Relaxed point defects in InZnGaO4 (P21/m)

Each is one defect in a periodic cell, named by the atoms that it adds and removes. Nearby atoms may have rearranged, and its site needn't be the most stable one. Unless it was free, the lattice is the bulk crystal's, which may come from another functional.

One interstitial Zn atom (Ga12In12O48Zn13, charge +2), loosely relaxed in r2SCAN:
85
Lattice="3.8414 3.2881 8.6147 1.9397 6.5762 -8.6229 -5.7811 9.8643 0.0082" pbc="T T T"
In -2.372 13.967 -8.537
O -1.408 12.322 -7.55
O 1.453 7.403 -7.433
Zn -1.46 9.022 -5.563
Ga 1.465 10.689 -5.637
Zn -1.418 12.332 -5.558
Ga -4.304 13.984 -5.597
Ga 1.343 7.402 -5.425
Zn -1.384 15.512 -5.38
O 0.548 5.727 -5.299
O 0.56 9.081 -5.296
O -2.52 10.689 -5.254
O 0.608 12.324 -5.299
O -2.504 13.96 -5.274
O -2.541 17.253 -5.21
O -1.305 8.997 -3.367
O -1.294 12.375 -3.379
O 1.367 4.147 -3.33
O 1.336 7.403 -3.333
O 1.369 10.684 -3.283
O -1.333 15.625 -3.298
Zn -2.244 10.685 -3.229
Zn 3.375 7.397 -2.99
Ga 0.501 12.336 -3.002
Zn -2.392 13.961 -3.03
Ga 0.453 5.755 -2.938
Ga 0.47 9.065 -2.943
O 0.451 2.554 -1.16
O -2.207 10.676 -1.183
O 0.512 12.332 -1.083
O 0.487 15.622 -1.052
O 0.506 5.769 -1.044
O -2.44 7.436 -1.031
O 3.359 7.414 -1.029
O 0.505 9.037 -1.044
In -4.226 10.674 -0.956
O 3.421 10.682 -1.027
O -2.437 13.941 -1.035
In -1.472 15.621 -0.052
In -1.467 5.758 -0.043
In -1.432 9.03 0.017
In 4.318 9.047 0.044
In 1.492 10.691 0.04
In -1.425 12.331 -0.044
In 4.325 12.331 0.003
In 1.504 13.973 0
In 1.473 4.112 0.071
In 1.483 7.399 0.092
O -0.472 13.978 1.039
O -0.47 4.101 1.07
O 2.457 5.739 1.084
O -0.482 7.383 1.089
O -3.372 9.095 1.051
O 2.418 9.055 1.087
O -0.491 10.708 1.092
O -3.341 12.28 1.065
O 2.419 12.339 1.063
O -0.479 17.253 1.103
Zn -4.335 10.687 1.508
Ga -0.44 13.987 2.893
Ga -0.459 7.388 3.009
Ga -0.454 10.672 3.006
Zn 2.369 5.766 3.069
Zn 2.369 9.044 3.092
Zn -3.335 12.449 3.192
O 1.319 4.123 3.322
O 1.332 7.407 3.349
O -1.356 9.033 3.277
O 1.331 10.687 3.365
O -1.312 12.37 3.374
O -1.31 15.588 3.385
O 2.466 2.463 5.245
O 2.473 5.749 5.219
O -0.582 7.41 5.308
O 2.508 9.044 5.305
O -0.591 10.642 5.272
Ga 4.269 5.822 5.475
Zn 1.447 7.407 5.549
Ga -1.512 12.247 5.514
O -0.592 13.96 5.51
Zn 1.435 4.129 5.602
Zn 1.454 10.678 5.571
Ga -1.462 9.023 5.676
O -1.51 12.227 7.478
O 1.447 7.392 7.553

One interstitial Zn atom (Ga12In12O48Zn13, charge +1, atomic moments summing to 0.7 μB), loosely relaxed in r2SCAN:
85
Lattice="3.8414 3.2881 8.6147 1.9397 6.5762 -8.6229 -5.7811 9.8643 0.0082" pbc="T T T"
In -2.37 13.969 -8.533
O -1.406 12.318 -7.547
O 1.429 7.404 -7.424
Zn -1.458 9.022 -5.563
Ga 1.461 10.691 -5.636
Zn -1.418 12.333 -5.556
Ga -4.306 13.986 -5.591
Ga 1.344 7.404 -5.432
Zn -1.382 15.508 -5.388
O 0.544 5.728 -5.291
O 0.559 9.086 -5.288
O 0.606 12.325 -5.295
O -2.508 13.952 -5.262
O -2.517 10.689 -5.25
O -2.541 17.251 -5.234
O -1.306 8.995 -3.371
O -1.292 12.375 -3.38
O 1.37 4.154 -3.339
O 1.337 7.405 -3.344
O 1.365 10.684 -3.277
O -1.329 15.627 -3.306
Zn -2.247 10.686 -3.223
Zn 3.376 7.396 -2.999
Ga 0.498 12.334 -2.993
Zn -2.391 13.963 -3.031
Ga 0.454 5.758 -2.945
Ga 0.468 9.064 -2.946
O 0.438 2.585 -1.177
O -2.199 10.676 -1.183
O 0.506 5.773 -1.051
O 0.511 12.332 -1.077
O 0.489 15.618 -1.055
O -2.438 7.431 -1.034
O 3.356 7.412 -1.036
O 0.504 9.034 -1.047
In -4.244 10.676 -0.977
O 3.412 10.681 -1.035
O -2.432 13.947 -1.04
In -1.47 15.621 -0.051
In -1.465 5.759 -0.044
In -1.439 9.029 0.024
In 4.321 9.047 0.037
In 1.489 10.69 0.041
In -1.429 12.332 -0.036
In 4.327 12.329 -0.001
In 1.503 13.972 0.004
In 1.476 4.113 0.069
In 1.48 7.397 0.087
O -0.468 13.981 1.047
O -0.473 4.105 1.073
O 2.457 5.745 1.084
O -0.478 7.38 1.092
O -3.351 9.058 1.1
O 2.418 9.052 1.084
O -0.487 10.705 1.1
O -3.316 12.324 1.11
O 2.419 12.337 1.065
O -0.483 17.25 1.109
Zn -4.327 10.694 1.474
Ga -0.44 13.986 2.903
Ga -0.458 7.385 3.009
Ga -0.451 10.668 3.013
Zn 2.369 5.764 3.068
Zn 2.371 9.042 3.089
Zn -3.333 12.458 3.186
O 1.31 4.131 3.336
O -1.346 9.026 3.292
O 1.333 7.408 3.353
O 1.338 10.684 3.363
O -1.301 12.366 3.388
O -1.313 15.589 3.389
O 2.462 2.463 5.232
O 2.469 5.752 5.214
O -0.58 7.403 5.314
O 2.507 9.044 5.306
O -0.584 10.635 5.264
Ga 4.267 5.83 5.468
Ga -1.512 12.24 5.503
O -0.596 13.964 5.496
Zn 1.434 4.129 5.599
Zn 1.447 7.408 5.551
Zn 1.454 10.678 5.573
Ga -1.459 9.019 5.672
O -1.521 12.197 7.46
O 1.442 7.394 7.554

One interstitial Ga atom (Ga13In12O48Zn12, charge +3), loosely relaxed in r2SCAN:
85
Lattice="3.8414 3.2881 8.6147 1.9397 6.5762 -8.6229 -5.7811 9.8643 0.0082" pbc="T T T"
In -2.385 13.963 -8.561
O -1.415 12.338 -7.558
O 1.559 7.407 -7.437
Zn -1.457 9.017 -5.572
Ga 1.46 10.689 -5.642
Zn -1.414 12.328 -5.57
Ga -4.304 13.991 -5.605
Ga 1.326 7.405 -5.374
O 0.551 5.737 -5.333
O 0.562 9.076 -5.317
O -2.511 10.685 -5.261
O 0.603 12.321 -5.302
O -2.508 13.947 -5.273
Zn -1.364 15.458 -5.316
O -2.521 17.245 -5.276
O -1.281 8.984 -3.364
O -1.29 12.378 -3.368
O 1.36 4.16 -3.338
O 1.366 7.401 -3.34
Zn -2.208 10.674 -3.251
O 1.382 10.681 -3.292
O -1.349 15.619 -3.276
Ga 0.507 12.335 -3.005
Zn -2.411 13.941 -3.012
Ga 0.454 5.761 -2.919
Zn 3.381 7.383 -2.924
Ga 0.487 9.067 -2.927
O 0.447 2.569 -1.184
O -2.199 10.67 -1.193
O 0.529 12.326 -1.085
O 0.503 5.787 -1.035
O 3.358 7.402 -0.988
O -2.454 7.465 -1.02
O 0.526 9.036 -1.036
In -4.22 10.701 -1.046
O 3.449 10.678 -1.01
O -2.457 13.911 -1.009
O 0.473 15.611 -1.045
In -1.404 12.32 -0.061
In -1.474 5.772 -0.041
In -1.418 9.035 0.004
In 4.325 9.039 0.049
In 1.505 10.694 0.048
In 1.506 13.973 0.008
In -1.476 15.603 -0.027
In 1.454 4.118 0.067
In 1.483 7.402 0.13
O -3.41 12.177 1.048
O -0.479 13.959 1.05
O -0.475 4.099 1.061
O 2.45 5.72 1.089
O -0.496 7.395 1.095
O 2.433 9.068 1.098
O -3.419 9.157 1.054
O -0.5 10.706 1.087
O 2.439 12.339 1.058
O -0.467 17.259 1.098
Ga -4.333 10.662 1.531
Ga -0.438 13.989 2.91
Ga -0.464 7.389 3.018
Ga -0.462 10.67 3.002
Zn 2.355 5.779 3.069
Zn 2.367 9.058 3.103
Zn -3.317 12.49 3.241
O 1.318 4.122 3.288
O 1.329 7.421 3.344
O -1.367 9.036 3.275
O 1.319 10.697 3.368
O -1.33 12.365 3.363
O -1.316 15.6 3.372
O 2.455 5.747 5.212
O 2.447 2.444 5.26
O -0.588 7.413 5.295
O 2.516 9.056 5.299
O -0.599 10.638 5.282
Ga 4.253 5.837 5.441
Zn 1.443 7.418 5.546
Ga -1.52 12.239 5.511
O -0.608 13.962 5.455
Zn 1.433 4.13 5.621
Zn 1.451 10.683 5.572
Ga -1.467 9.018 5.689
O 1.441 7.413 7.545
O -1.503 12.247 7.474
In 2.386 5.777 8.597

One interstitial Ga atom (Ga13In12O48Zn12, charge +1), loosely relaxed in r2SCAN:
85
Lattice="3.8414 3.2881 8.6147 1.9397 6.5762 -8.6229 -5.7811 9.8643 0.0082" pbc="T T T"
In -2.387 13.982 -8.546
O -1.426 12.327 -7.548
O 1.387 7.402 -7.385
Zn -1.451 9.014 -5.567
Ga 1.443 10.698 -5.645
Zn -1.432 12.333 -5.559
Ga -4.315 13.986 -5.582
Ga 1.337 7.405 -5.437
Zn -1.374 15.474 -5.358
O -2.53 17.237 -5.438
O 0.535 5.729 -5.278
O 0.563 9.093 -5.269
O 0.587 12.326 -5.303
O -2.519 10.679 -5.237
O -2.528 13.929 -5.222
O 1.359 4.167 -3.356
O 1.378 7.402 -3.368
O -1.295 8.965 -3.379
O -1.292 12.38 -3.375
O 1.345 10.687 -3.251
O -1.351 15.631 -3.308
Zn -2.211 10.672 -3.224
Ga 0.487 12.33 -2.961
Zn -2.414 13.944 -3.021
Ga 0.452 5.765 -2.946
Zn 3.366 7.372 -2.934
Ga 0.475 9.056 -2.944
O 0.375 2.687 -1.24
O -2.149 10.672 -1.221
O 0.499 5.792 -1.053
In -4.29 10.682 -1.097
O -2.457 7.439 -1.028
O 3.34 7.386 -0.996
O 0.508 9.018 -1.047
O 3.407 10.674 -1.045
O 0.502 12.33 -1.049
O -2.441 13.934 -1.027
O 0.463 15.598 -1.047
In -1.478 5.762 -0.045
In -1.46 9.038 0.012
In 4.322 9.043 0.025
In 1.484 10.683 0.044
In -1.452 12.31 -0.022
In 1.489 13.972 0.022
In -1.476 15.605 -0.012
In 1.46 4.093 0.054
In 1.467 7.394 0.11
O -0.482 4.104 1.07
O 2.432 5.724 1.09
O -0.494 7.385 1.09
O 2.42 9.052 1.083
O -0.495 10.687 1.113
O 2.427 12.333 1.061
O -0.479 13.963 1.075
O -0.485 17.254 1.124
O -3.315 8.99 1.241
O -3.297 12.349 1.226
Ga -4.315 10.662 1.317
Ga -0.451 13.973 2.939
Ga -0.47 7.378 3.006
Ga -0.45 10.65 3.023
Zn 2.339 5.764 3.067
Zn 2.369 9.043 3.086
Zn -3.359 12.475 3.206
O 1.321 7.418 3.344
O -1.33 9.014 3.339
O 1.276 4.144 3.369
O 1.341 10.683 3.358
O -1.3 12.343 3.415
O -1.336 15.59 3.385
O 2.411 2.42 5.206
O 2.425 5.757 5.197
O -0.591 7.388 5.332
O 2.504 9.044 5.315
O -0.577 10.61 5.261
Ga 4.22 5.865 5.441
O -0.662 13.964 5.439
Ga -1.549 12.196 5.472
Zn 1.413 4.123 5.59
Zn 1.426 7.417 5.556
Zn 1.444 10.671 5.576
Ga -1.47 9.007 5.677
O -1.591 12.097 7.398
O 1.417 7.407 7.558
In 2.386 5.756 8.593

One interstitial Ga atom (Ga13In12O48Zn12, charge +2, atomic moments summing to 0.8 μB), loosely relaxed in r2SCAN:
85
Lattice="3.8414 3.2881 8.6147 1.9397 6.5762 -8.6229 -5.7811 9.8643 0.0082" pbc="T T T"
In -2.38 13.969 -8.548
O -1.413 12.332 -7.549
O 1.483 7.407 -7.41
Zn -1.449 9.017 -5.57
Ga 1.457 10.697 -5.642
Zn -1.415 12.331 -5.558
Ga -4.3 13.994 -5.59
Ga 1.348 7.409 -5.414
O -2.514 17.243 -5.377
O 0.551 5.739 -5.3
O 0.568 9.086 -5.292
O 0.602 12.326 -5.296
Zn -1.361 15.47 -5.35
O -2.509 10.683 -5.244
O -2.509 13.938 -5.244
O 1.381 7.406 -3.36
O -1.285 8.977 -3.367
O -1.288 12.376 -3.365
O 1.369 4.169 -3.348
O 1.367 10.686 -3.266
O -1.343 15.63 -3.299
Zn -2.209 10.673 -3.231
Ga 0.501 12.334 -2.978
Zn -2.4 13.947 -3.016
Ga 0.459 5.768 -2.939
Zn 3.38 7.381 -2.933
Ga 0.486 9.062 -2.938
O 0.423 2.63 -1.214
O -2.197 10.674 -1.196
In -4.268 10.687 -1.092
O 0.516 12.33 -1.061
O 0.506 5.793 -1.048
O 3.355 7.396 -0.995
O -2.452 7.455 -1.023
O 0.518 9.03 -1.042
O 3.436 10.679 -1.029
O -2.442 13.926 -1.017
O 0.472 15.607 -1.044
In -1.47 5.769 -0.044
In -1.434 9.036 0.013
In 4.328 9.041 0.033
In 1.5 10.69 0.045
In -1.426 12.32 -0.035
In 1.501 13.974 0.017
In -1.47 15.607 -0.017
In 1.463 4.114 0.058
In 1.479 7.402 0.115
O -0.471 4.103 1.066
O 2.445 5.728 1.089
O -0.488 7.389 1.093
O 2.434 9.062 1.089
O -0.493 10.699 1.098
O 2.44 12.337 1.059
O -0.474 13.965 1.066
O -0.471 17.261 1.113
O -3.357 9.064 1.175
O -3.339 12.286 1.171
Ga -4.315 10.671 1.4
Ga -0.438 13.986 2.927
Ga -0.458 7.384 3.013
Ga -0.448 10.661 3.011
Zn 2.352 5.777 3.066
Zn 2.377 9.054 3.097
Zn -3.337 12.486 3.213
O 1.3 4.143 3.342
O 1.333 7.424 3.347
O -1.339 9.025 3.304
O 1.337 10.692 3.362
O -1.308 12.357 3.39
O -1.321 15.601 3.379
O 2.432 2.435 5.226
O 2.447 5.759 5.207
O -0.586 7.402 5.318
O 2.514 9.054 5.31
O -0.583 10.623 5.268
Ga 4.243 5.859 5.436
O -0.635 13.966 5.437
Ga -1.531 12.216 5.476
Zn 1.43 4.131 5.602
Zn 1.439 7.421 5.552
Zn 1.451 10.679 5.574
Ga -1.464 9.014 5.685
O -1.538 12.168 7.428
O 1.433 7.413 7.553
In 2.39 5.771 8.593

One interstitial In atom (Ga12In13O48Zn12, charge +3), loosely relaxed in r2SCAN:
85
Lattice="3.8414 3.2881 8.6147 1.9397 6.5762 -8.6229 -5.7811 9.8643 0.0082" pbc="T T T"
In -2.392 13.957 -8.539
O 1.574 7.432 -7.598
O -1.443 12.307 -7.611
Ga 1.567 7.404 -5.692
Ga 1.4 10.723 -5.671
Zn -1.505 12.204 -5.673
Ga -4.349 13.899 -5.556
Zn -1.377 9.069 -5.523
O 0.685 5.772 -5.402
Zn -1.55 15.381 -5.368
O 0.663 9.024 -5.342
O 0.471 12.334 -5.251
O -2.338 17.332 -5.345
O -2.617 10.641 -5.216
O -2.53 13.787 -5.196
O 1.272 4.096 -3.429
O 1.438 7.385 -3.369
O -1.239 9.054 -3.369
O 1.458 10.688 -3.421
O -1.37 15.621 -3.358
Zn -2.421 10.627 -3.149
Ga 0.491 12.319 -3.094
Zn -2.481 13.952 -3.088
Ga 0.51 5.763 -2.971
Ga 0.561 9.043 -3.027
O -1.36 12.311 -3.006
Zn 3.389 7.363 -2.91
Zn 3.334 10.79 -2.764
O 0.363 2.613 -1.142
O 0.485 5.809 -1.075
O -2.482 7.392 -1.093
O 0.544 9.073 -1.096
O -2.39 10.553 -1.117
O 0.601 12.267 -1.146
O -2.558 14.125 -1.127
O 0.447 15.623 -1.083
O 3.375 7.461 -0.981
O 3.356 10.681 -0.884
In -1.461 12.408 -0.595
In -4.43 10.719 -0.44
In -1.403 8.959 -0.156
In -1.502 5.742 -0.134
In 4.277 12.365 0.023
In 1.459 13.958 -0.046
In -1.491 15.635 -0.024
In 1.466 7.423 0.069
In 1.411 4.182 0.153
In 4.308 9.036 0.15
In 1.444 10.703 0.151
O -3.328 12.28 0.71
O -0.535 13.882 0.927
O -0.615 4.172 1.04
O 2.448 5.822 1.071
O -0.532 7.383 1.068
O -3.349 9.1 1.102
O 2.374 9.052 1.142
O 2.379 12.385 1.114
O -0.462 17.203 1.149
O -0.566 10.681 1.178
In -2.575 10.868 1.925
O 1.291 4.179 2.849
Ga -0.52 13.906 2.786
Ga -0.533 7.416 2.981
Zn 2.361 5.819 3.052
Zn 2.47 9.005 3.119
O -1.424 9.113 3.245
Ga -0.29 10.647 3.218
O -1.44 12.279 3.305
O -1.358 15.494 3.342
O 1.263 7.436 3.365
O 1.471 10.694 3.415
Zn 2.133 2.771 3.62
O 2.424 5.679 5.154
O -0.653 7.433 5.233
O 2.564 9.015 5.254
O -0.591 10.672 5.255
O 2.448 2.518 5.457
Zn 1.424 7.4 5.498
Ga 4.227 5.752 5.554
Zn 1.558 10.683 5.557
O -0.643 13.941 5.621
Ga -1.507 9.04 5.667
Ga -1.494 12.277 5.689
O 1.377 7.374 7.479
O -1.512 12.195 7.584

One interstitial In atom (Ga12In13O48Zn12, charge +1), loosely relaxed in r2SCAN:
85
Lattice="3.8414 3.2881 8.6147 1.9397 6.5762 -8.6229 -5.7811 9.8643 0.0082" pbc="T T T"
In -2.376 13.958 -8.562
O -1.415 12.305 -7.56
O 1.224 7.402 -7.345
Zn -1.459 9.022 -5.573
Ga 1.433 10.704 -5.647
Zn -1.433 12.34 -5.584
Ga -4.331 13.99 -5.597
Ga 1.284 7.405 -5.4
O 0.51 5.711 -5.253
O 0.583 12.334 -5.32
Zn -1.362 15.42 -5.334
O -2.577 17.231 -5.268
O 0.546 9.115 -5.237
O -2.514 10.688 -5.238
O -2.554 13.908 -5.212
O -1.313 8.964 -3.371
O -1.284 12.394 -3.387
O 1.353 4.162 -3.345
O 1.33 7.403 -3.345
O -1.338 15.621 -3.309
Zn -2.176 10.685 -3.234
O 1.336 10.699 -3.237
Ga 0.432 5.751 -2.951
Zn 3.364 7.381 -2.987
Ga 0.485 12.337 -2.95
Zn -2.426 13.945 -3.03
Ga 0.457 9.072 -2.944
O 0.381 2.675 -1.237
In -4.264 10.691 -1.172
O -2.125 10.682 -1.222
O 0.5 5.781 -1.059
O 3.394 10.678 -1.053
O 0.469 15.599 -1.053
O -2.446 7.425 -1.045
O 3.349 7.394 -1.035
O 0.505 9.025 -1.048
O 0.497 12.331 -1.04
O -2.434 13.944 -1.046
In -1.473 5.751 -0.052
In 1.471 4.111 0.045
In -1.445 9.02 -0.001
In 4.31 9.043 0.006
In 1.48 10.682 0.05
In -1.438 12.332 -0.017
In 4.313 12.33 -0.026
In 1.491 13.97 0.016
In -1.472 15.615 -0.034
In 1.476 7.394 0.075
O -0.47 4.094 1.071
O 2.443 5.75 1.075
O -0.472 7.366 1.069
O 2.408 9.04 1.067
O -0.508 10.684 1.114
O 2.41 12.335 1.063
O -0.465 13.989 1.074
O -0.483 17.264 1.109
O -3.212 8.81 1.275
In -4.299 10.656 1.319
O -3.193 12.527 1.267
Ga -0.448 13.977 2.938
Zn 2.336 5.771 3.049
Ga -0.466 7.373 2.973
Ga -0.44 10.639 3.022
Zn 2.359 9.034 3.066
Zn -3.343 12.522 3.233
O 1.315 7.415 3.343
O 1.35 10.681 3.345
O 1.258 4.166 3.39
O -1.312 9.003 3.359
O -1.275 12.334 3.425
O -1.346 15.594 3.374
O 2.431 2.445 5.214
O 2.422 5.757 5.195
O 2.485 9.033 5.315
O -0.569 10.605 5.268
Ga 4.212 5.866 5.431
O -0.585 7.379 5.35
O -0.654 13.973 5.399
Ga -1.532 12.194 5.465
Zn 1.402 4.13 5.591
Zn 1.419 7.407 5.551
Zn 1.443 10.663 5.57
Ga -1.458 9 5.671
O -1.569 12.113 7.398
O 1.425 7.396 7.557

One interstitial In atom (Ga12In13O48Zn12, charge +2, atomic moments summing to 0.8 μB), loosely relaxed in r2SCAN:
85
Lattice="3.8414 3.2881 8.6147 1.9397 6.5762 -8.6229 -5.7811 9.8643 0.0082" pbc="T T T"
In -2.375 13.944 -8.571
O -1.415 12.309 -7.559
O 1.302 7.402 -7.371
Zn -1.463 9.02 -5.574
Ga 1.44 10.699 -5.645
Zn -1.432 12.332 -5.579
Ga -4.323 13.988 -5.612
Ga 1.285 7.403 -5.387
O 0.521 5.714 -5.269
O 0.544 9.101 -5.257
O 0.582 12.326 -5.312
Zn -1.364 15.428 -5.321
O -2.573 17.235 -5.251
O -2.517 10.685 -5.248
O -2.545 13.916 -5.223
O -1.31 8.969 -3.358
O -1.291 12.385 -3.371
O 1.348 4.159 -3.329
O 1.332 7.401 -3.335
Zn -2.172 10.68 -3.253
O 1.342 10.69 -3.251
O -1.345 15.612 -3.295
Zn 3.359 7.372 -2.98
Ga 0.489 12.333 -2.964
Zn -2.428 13.941 -3.024
Ga 0.431 5.756 -2.945
Ga 0.464 9.066 -2.94
O 0.417 2.611 -1.211
In -4.246 10.694 -1.187
O -2.179 10.677 -1.195
O 0.494 5.778 -1.052
O 0.501 12.327 -1.051
O 0.469 15.603 -1.054
O -2.446 7.431 -1.04
O 3.352 7.394 -1.029
O 0.506 9.029 -1.044
O 3.406 10.677 -1.042
O -2.441 13.934 -1.036
In 1.466 4.127 0.045
In -1.473 5.752 -0.045
In -1.428 9.01 0.001
In 4.302 9.038 0.008
In 1.482 10.684 0.049
In -1.422 12.339 -0.023
In 4.305 12.336 -0.027
In 1.492 13.968 0.013
In -1.473 15.613 -0.032
In 1.475 7.396 0.086
O -0.468 4.083 1.067
O 2.445 5.746 1.078
O -0.478 7.368 1.082
O 2.412 9.047 1.076
O -0.514 10.686 1.101
O 2.414 12.333 1.06
O -0.469 13.985 1.072
O -0.471 17.275 1.095
O -3.252 8.874 1.23
O -3.243 12.458 1.22
In -4.306 10.657 1.341
Ga -0.452 13.982 2.937
Ga -0.467 7.374 2.993
Ga -0.449 10.649 3.009
Zn 2.337 5.776 3.054
Zn 2.357 9.039 3.076
Zn -3.345 12.51 3.243
O 1.317 7.415 3.347
O -1.327 9.014 3.342
O 1.273 4.155 3.375
O 1.336 10.686 3.353
O -1.301 12.339 3.398
O -1.345 15.603 3.363
O 2.431 2.442 5.239
O 2.425 5.756 5.21
O -0.59 7.385 5.335
O 2.489 9.038 5.308
O -0.583 10.616 5.281
Ga 4.212 5.87 5.422
O -0.659 13.972 5.38
Zn 1.418 7.413 5.547
Ga -1.538 12.199 5.465
Zn 1.403 4.129 5.598
Zn 1.44 10.664 5.569
Ga -1.465 9.001 5.671
O -1.526 12.185 7.427
O 1.429 7.398 7.553

O in place of one Zn atom (Ga12In12O49Zn11, charge -2), loosely relaxed in r2SCAN:
84
Lattice="3.8414 3.2881 8.6147 1.9397 6.5762 -8.6229 -5.7811 9.8643 0.0082" pbc="T T T"
O 1.348 7.41 -7.484
O -1.383 12.335 -7.542
Ga 1.46 10.722 -5.624
O -2.498 17.221 -5.616
Ga 1.456 7.385 -5.485
Zn -1.451 9.076 -5.532
Zn -1.471 12.304 -5.543
Zn -1.5 15.571 -5.508
O 0.574 5.681 -5.35
O 0.573 9.096 -5.346
O -2.554 10.683 -5.321
O 0.582 12.374 -5.295
O -2.606 13.891 -5.336
O -1.186 15.01 -3.57
O 1.194 7.395 -3.484
O -1.345 12.232 -3.38
O -1.334 9.082 -3.337
O 1.34 10.709 -3.308
O 1.27 4.071 -3.248
Zn -2.565 13.747 -3.082
Ga 0.468 5.761 -2.987
Ga 0.484 9.047 -3.007
Zn -2.441 10.65 -2.999
Ga 0.455 12.364 -3.014
O -1.31 16.294 -2.743
O 0.477 5.787 -1.071
O -2.402 7.414 -1.064
O 0.461 9.057 -1.091
O 3.331 10.743 -1.06
O 0.453 12.358 -1.098
O -2.461 13.946 -1.109
O 0.627 15.606 -1.092
O 0.47 2.448 -0.995
O 3.246 7.566 -0.951
O -2.474 10.709 -0.982
In -1.498 15.714 -0.36
In -1.463 5.775 -0.038
In -1.466 9.065 -0.042
In 4.272 9.085 -0.008
In 1.449 10.718 0.004
In 4.296 12.348 0.005
In -1.49 12.362 0.008
In 1.47 13.99 0.041
In 1.463 4.127 0.054
In -4.299 7.398 0.059
In 1.462 7.438 0.099
In -4.334 10.698 0.307
O 2.443 5.747 1.019
O -0.508 14.052 0.982
O -0.488 17.227 0.993
O -0.496 4.154 1.083
O -0.494 7.426 1.103
O -3.298 8.975 1.108
O 2.351 9.138 1.119
O -0.471 10.701 1.062
O -3.346 12.402 1.125
O 2.386 12.358 1.066
Ga -0.495 13.993 2.895
Ga -0.537 17.207 2.878
Zn 2.389 5.729 3.028
Ga -0.455 7.439 3.031
Ga -0.429 10.741 2.982
Zn 2.39 9.055 3.098
Zn -3.401 12.29 3.227
O -1.32 12.355 3.187
O 1.307 4.131 3.326
O 1.354 7.387 3.32
O -1.387 15.592 3.304
O -1.291 9.111 3.353
O 1.359 10.715 3.373
O 2.597 2.609 5.2
O 2.492 5.75 5.29
O -0.536 7.41 5.302
O 2.496 9.033 5.28
O -0.53 10.781 5.326
O -0.575 13.988 5.357
Zn 1.485 10.71 5.542
Zn 1.44 4.08 5.558
Zn 1.47 7.383 5.565
Ga -1.389 9.122 5.62
Ga 4.265 5.708 5.701
Ga -1.486 12.361 5.739
O 1.436 7.406 7.572
O -1.438 12.375 7.641

O in place of one Zn atom (Ga12In12O49Zn11, charge -4), loosely relaxed in r2SCAN:
84
Lattice="3.8414 3.2881 8.6147 1.9397 6.5762 -8.6229 -5.7811 9.8643 0.0082" pbc="T T T"
O -1.458 12.35 -7.567
O 1.316 7.413 -7.433
O -2.543 17.231 -5.553
Zn -1.409 9.24 -5.53
Zn -1.502 12.505 -5.534
O 0.425 5.691 -5.363
Ga 1.398 7.341 -5.441
O -0.486 14.095 -5.357
Zn -1.615 15.57 -5.447
O 0.586 9.07 -5.317
O -2.548 10.826 -5.314
O 0.826 12.111 -5.088
O -2.909 13.996 -5.14
O 1.122 7.354 -3.455
O -1.335 9.171 -3.307
O -1.353 12.325 -3.274
Zn -2.418 14.025 -3.176
O 1.218 4.118 -3.074
O 1.408 10.601 -3.062
Ga 0.485 12.299 -3.123
Zn -2.438 10.761 -2.974
O -1.306 15.632 -3.01
Ga 0.362 5.745 -2.928
Ga 0.463 9.017 -2.93
O 0.459 12.357 -1.114
O -2.503 13.934 -1.127
O 0.597 15.68 -1.134
O 0.417 5.823 -1.021
O -2.366 7.441 -1.022
O 3.207 7.574 -1.02
O 0.417 9.011 -1.022
O -2.472 10.706 -0.952
O 3.368 10.743 -1.037
O 0.444 2.44 -0.949
In -1.5 15.719 -0.59
In 1.449 10.729 -0.073
In -1.489 12.387 -0.06
In 1.47 4.139 0.008
In -1.491 5.807 0.049
In -4.317 7.442 -0.025
In 4.238 9.085 0.011
In 4.277 12.35 0.036
In 1.444 14.023 -0.041
In 1.446 7.429 0.147
In -1.495 9.069 0.053
In -4.368 10.732 0.329
O -0.512 14.069 0.945
O -0.54 17.226 0.948
O 2.429 5.746 1.009
O -0.467 4.136 1.085
O -3.388 9.026 1.083
O 2.31 9.157 1.111
O -0.456 10.748 1.06
O -3.326 12.407 1.136
O 2.358 12.396 1.052
O -0.493 7.434 1.154
Ga -0.48 14.089 2.84
Ga -0.71 17.232 2.81
Ga -0.298 10.901 2.936
Ga -0.358 4.012 2.966
Zn 2.303 5.745 3.019
Ga -0.619 7.44 3.115
Zn 2.249 9.073 3.113
Zn -3.324 12.236 3.236
O -1.258 12.447 3.24
O 1.272 7.379 3.325
O -1.48 15.605 3.301
O 1.405 4.046 3.361
O 1.467 10.867 3.388
O -0.899 9.349 3.603
O 2.617 2.533 5.231
O 2.461 5.754 5.334
O 2.401 9.064 5.303
O -0.564 7.404 5.399
O -0.572 14.068 5.407
Ga -1.427 9.158 5.469
Zn 1.472 4.034 5.565
Zn 1.403 7.386 5.569
Zn 1.467 10.794 5.573
O -0.51 10.887 5.604
Ga 4.244 5.765 5.734
Ga -1.464 12.447 5.782
O 1.462 7.431 7.598
O -1.507 12.464 7.684
